Relaxed crystal structures

RuAsP (P21/c), relaxed in r2SCAN:
{"group": "P2_1/c", "cell": {"a": 6.044, "b": 6.051, "c": 6.044, "beta": 121.65}, "sites": [["Ru", "4e", 0.2593, 0.0056, 0.2494], ["P", "4e", 0.3364, 0.3655, 0.1579], ["As", "4e", 0.1683, 0.6258, 0.3246]]}

KBeP (P63/mmc), relaxed in r2SCAN:
{"group": "P6_3/mmc", "cell": {"a": 3.741, "c": 10.28}, "sites": [["K", "2a", 0, 0, 0], ["Be", "2d", "1/3", "2/3", 0.75], ["P", "2c", "1/3", "2/3", 0.25]]}

RbZnP (P63/mmc), relaxed in r2SCAN:
{"group": "P6_3/mmc", "cell": {"a": 4.083, "c": 10.853}, "sites": [["Rb", "2a", 0, 0, 0], ["Zn", "2d", "1/3", "2/3", 0.75], ["P", "2c", "1/3", "2/3", 0.25]]}
